Relaxed structures: Fd-3m MgAl2O4(111) on C2/c BiO2(100)

2 cells of MgAl2O4(111) on 2 of BiO2(100), with [1-10] along [001]; the film is strained by +4.6% and −2.4% in the plane and −0.4% along its normal. The learned potential PET-MAD placed the film on the substrate, for up to three pairs of terminations. DFT then relaxed up to 6 Å on each side of the interface, with the rest of the substrate held and the rest of the film rigid, and the same atoms of each slab alone.

The interface (32 Al, 32 Bi, 16 Mg and 128 O atoms), relaxed in r2SCAN+rVV10:
208
Lattice="0 5.5623 0 -10.3305 0 0 0 0 56" pbc="T T F"
Bi -6.634 1.939 7.282
Bi -1.469 1.939 7.282
O -9.929 1.126 7.813
O -4.764 1.126 7.813
O -5.696 3.796 7.751
O -0.531 3.796 7.751
O -7.973 3.048 8.778
O -2.808 3.048 8.778
O -7.32 0.514 8.895
O -2.155 0.514 8.895
Bi -6.4 4.289 9.607
Bi -1.234 4.289 9.607
Bi -9.096 1.476 9.657
Bi -3.931 1.476 9.657
O -5.487 2.612 10.542
O -0.322 2.612 10.542
O -9.949 5.327 10.498
O -4.784 5.327 10.498
O -7.3 4.745 11.416
O -2.135 4.745 11.416
O -8.207 1.957 11.47
O -3.041 1.957 11.47
Bi -6.528 1.066 12.55
Bi -1.363 1.066 12.55
Bi -8.968 3.847 12.55
Bi -3.802 3.847 12.55
O -8.186 0.163 13.646
O -3.021 0.163 13.646
O -7.31 2.945 13.646
O -2.144 2.945 13.646
O -9.996 2.335 14.62
O -4.831 2.335 14.62
O -5.499 5.116 14.62
O -0.334 5.116 14.62
Bi -9.039 0.657 15.48
Bi -3.874 0.657 15.48
Bi -6.457 3.438 15.48
Bi -1.291 3.438 15.48
O -7.414 1.76 16.339
O -2.249 1.76 16.339
O -8.082 4.541 16.339
O -2.917 4.541 16.339
O -9.892 1.15 17.313
O -4.727 1.15 17.313
O -5.604 3.931 17.313
O -0.438 3.931 17.313
Bi -6.385 0.247 18.409
Bi -1.22 0.247 18.409
Bi -9.111 3.028 18.409
Bi -3.946 3.028 18.409
O -5.604 2.126 19.505
O -0.438 2.126 19.505
O -9.892 4.907 19.505
O -4.727 4.907 19.505
O -8.082 1.516 20.479
O -2.917 1.516 20.479
O -7.414 4.297 20.479
O -2.249 4.297 20.479
Bi -6.457 2.619 21.338
Bi -1.291 2.619 21.338
Bi -9.039 5.4 21.338
Bi -3.874 5.4 21.338
O -5.499 0.941 22.198
O -0.334 0.941 22.198
O -9.996 3.722 22.198
O -4.831 3.722 22.198
O -8.186 0.331 23.172
O -3.021 0.331 23.172
O -7.31 3.112 23.172
O -2.144 3.112 23.172
Bi -8.968 2.209 24.268
Bi -3.802 2.209 24.268
Bi -6.528 4.991 24.268
Bi -1.363 4.991 24.268
O -7.26 1.327 25.307
O -8.242 4.119 25.302
O -2.131 1.31 25.372
O -3.053 4.113 25.371
O -5.51 3.522 26.304
O -10.071 0.642 26.384
O -4.799 0.674 26.371
O -0.422 3.426 26.389
Bi -6.358 1.835 27.095
Bi -9.139 4.522 27.119
Bi -1.366 1.751 27.292
Bi -3.859 4.534 27.28
O -8.196 2.763 27.721
O -7.503 0.149 27.886
O -3.101 2.726 27.964
O -2.276 0.046 28.104
O -4.905 4.807 29.048
O -0.362 1.948 29.1
O -9.614 4.824 29.133
O -6.14 2.11 29.191
Bi -8.412 1.372 29.474
Bi -4.171 1.199 29.996
Mg -5.872 3.999 30.653
Al -9.513 4.157 30.705
Mg -0.892 1.37 30.93
O -7.87 4.092 31.464
O -2.611 1.29 31.738
O -4.967 2.611 31.685
O -10.135 2.829 31.681
O -10.159 5.446 31.726
O -5.022 5.548 31.658
O -7.629 1.312 31.787
O -2.433 4.092 31.815
Al -5.873 1.311 32.718
Al -3.318 2.718 32.724
Al -8.425 2.701 32.793
Al -0.835 4.11 32.799
Al -8.434 5.518 32.808
Al -3.304 5.454 32.754
O -4.2 1.294 33.71
O -9.291 4.106 33.696
O -6.839 0.05 33.833
O -6.834 2.582 33.826
O -9.078 1.331 33.906
O -1.655 2.831 33.881
O -3.917 4.083 33.906
O -1.668 5.357 33.897
Mg -0.64 1.313 34.489
Mg -5.79 4.097 34.465
Al -7.526 1.318 35.097
Al -2.385 4.088 35.098
Mg -4.11 1.311 35.659
Mg -9.284 4.093 35.672
O -8.251 0.052 36.316
O -5.993 1.313 36.286
O -8.249 2.572 36.315
O -3.086 2.833 36.316
O -0.828 4.095 36.286
O -3.083 5.354 36.315
O -0.584 1.313 36.421
O -5.75 4.094 36.421
Al -9.216 1.312 37.401
Al -6.634 2.704 37.4
Al -1.467 2.704 37.399
Al -4.05 4.093 37.401
Al -6.632 5.485 37.399
Al -1.469 5.485 37.4
O -7.517 1.312 38.38
O -2.352 4.093 38.38
O -10.184 0.052 38.486
O -2.107 1.313 38.513
O -10.181 2.574 38.484
O -5.019 2.833 38.486
O -7.272 4.094 38.513
O -5.016 5.355 38.484
Mg -4 1.313 39.12
Mg -9.165 4.094 39.12
Al -0.607 1.313 39.718
Al -5.772 4.094 39.718
Mg -7.545 1.312 40.317
Mg -2.38 4.093 40.317
O -9.437 1.313 40.923
O -4.271 4.095 40.923
O -1.364 0.052 40.953
O -1.362 2.572 40.952
O -6.53 2.833 40.953
O -6.527 5.354 40.952
O -4.028 1.313 41.058
O -9.193 4.094 41.058
Al -2.329 1.312 42.037
Al -10.077 2.704 42.036
Al -4.91 2.704 42.036
Al -7.494 4.093 42.037
Al -10.075 5.485 42.036
Al -4.912 5.485 42.036
O -0.63 1.312 43.016
O -5.795 4.093 43.016
O -3.297 0.052 43.122
O -5.551 1.313 43.149
O -3.294 2.574 43.12
O -8.462 2.833 43.122
O -0.385 4.094 43.149
O -8.46 5.355 43.12
Mg -7.42 1.312 43.83
Mg -2.275 4.093 43.806
Al -9.196 4.095 44.327
Al -3.985 1.312 44.394
Mg -5.696 4.093 44.918
Mg -0.616 1.313 44.997
O -2.484 1.312 45.527
O -9.818 2.813 45.545
O -7.563 4.095 45.539
O -9.816 5.378 45.543
O -4.772 0.051 45.569
O -4.769 2.575 45.569
O -2.125 4.092 45.705
O -7.382 1.316 45.854
Al -8.309 2.765 46.612
Al -8.309 5.426 46.613
Al -5.456 1.313 46.685
Al -2.915 2.702 46.823
Al -0.484 4.093 46.778
Al -2.914 5.484 46.823
O -3.891 1.311 47.642
O -1.284 2.74 47.643
O -9.045 4.095 47.617
O -1.285 5.445 47.645
O -3.633 4.093 47.713
O -6.511 0.016 47.932
O -6.511 2.613 47.94
O -8.857 1.313 47.953
Mg -5.375 4.097 48.143
Mg -0.418 1.311 48.357
Al -7.303 1.313 48.7

The strained slab of Fd-3m MgAl2O4(111) alone (32 Al, 16 Mg and 64 O atoms), relaxed in r2SCAN+rVV10:
112
Lattice="0 5.5623 0 -10.3305 0 0 0 0 32" pbc="T T F"
Al -9.376 4.101 7.121
Mg -5.909 4.101 7.376
Mg -1.018 1.321 7.52
O -10.198 2.777 7.713
O -7.802 4.103 7.732
O -10.214 5.414 7.716
O -2.739 1.32 7.993
O -2.472 4.1 8.043
O -7.638 1.318 8.092
O -5.062 2.664 8.069
O -5.061 5.537 8.07
Al -3.431 2.709 8.903
Al -3.431 5.493 8.904
Al -5.849 1.32 8.954
Al -0.934 4.105 9.02
Al -8.344 0.001 9.131
Al -8.349 2.634 9.127
O -9.301 4.1 9.807
O -4.222 1.321 10.021
O -1.585 2.838 10.128
O -1.589 5.368 10.128
O -6.852 0.04 10.175
O -9.123 1.318 10.169
O -6.855 2.599 10.172
O -3.861 4.101 10.179
Mg -5.722 4.099 10.742
Mg -0.664 1.321 10.805
Al -2.37 4.102 11.339
Al -7.476 1.32 11.416
Mg -4.082 1.32 11.934
Mg -9.27 4.101 11.905
O -8.228 0.06 12.597
O -5.97 1.322 12.567
O -8.225 2.581 12.596
O -3.063 2.842 12.597
O -0.804 4.103 12.567
O -3.06 5.362 12.596
O -0.561 1.321 12.702
O -5.726 4.103 12.702
Al -9.192 1.32 13.681
Al -6.611 2.712 13.681
Al -1.443 2.712 13.68
Al -4.027 4.101 13.681
Al -6.609 5.493 13.68
Al -1.445 5.493 13.681
O -7.493 1.32 14.66
O -2.328 4.101 14.66
O -10.16 0.06 14.766
O -2.084 1.321 14.794
O -10.158 2.582 14.765
O -4.995 2.842 14.766
O -7.249 4.102 14.794
O -4.993 5.363 14.765
Mg -3.977 1.321 15.4
Mg -9.142 4.102 15.4
Al -0.584 1.321 15.999
Al -5.749 4.102 15.999
Mg -7.521 1.32 16.597
Mg -2.356 4.102 16.597
O -1.341 0.06 17.233
O -9.413 1.322 17.203
O -1.338 2.581 17.232
O -6.506 2.842 17.233
O -4.248 4.103 17.203
O -6.503 5.362 17.232
O -4.004 1.321 17.338
O -9.17 4.103 17.338
Al -2.305 1.32 18.318
Al -10.054 2.712 18.317
Al -4.887 2.712 18.316
Al -7.471 4.101 18.318
Al -10.052 5.493 18.316
Al -4.889 5.493 18.317
O -0.606 1.32 19.296
O -5.772 4.101 19.296
O -3.273 0.06 19.403
O -5.527 1.321 19.43
O -3.271 2.582 19.401
O -8.439 2.842 19.403
O -0.362 4.102 19.43
O -8.436 5.363 19.401
Mg -7.397 1.32 20.11
Mg -2.251 4.102 20.087
Al -9.173 4.103 20.607
Al -3.962 1.321 20.674
Mg -5.673 4.101 21.199
Mg -0.592 1.322 21.277
O -4.749 0.059 21.849
O -2.461 1.32 21.808
O -4.746 2.583 21.85
O -9.795 2.822 21.825
O -7.54 4.103 21.819
O -9.793 5.386 21.823
O -2.102 4.101 21.985
O -7.358 1.324 22.134
Al -8.286 2.774 22.893
Al -8.286 5.434 22.893
Al -5.433 1.321 22.966
Al -2.891 2.71 23.103
Al -0.46 4.101 23.059
Al -2.891 5.492 23.103
O -3.868 1.32 23.922
O -1.261 2.749 23.924
O -9.022 4.103 23.898
O -1.261 5.453 23.925
O -3.609 4.101 23.994
O -6.488 0.024 24.212
O -8.833 1.322 24.233
O -6.487 2.622 24.221
Mg -5.351 4.106 24.424
Mg -0.395 1.319 24.637
Al -7.28 1.321 24.98
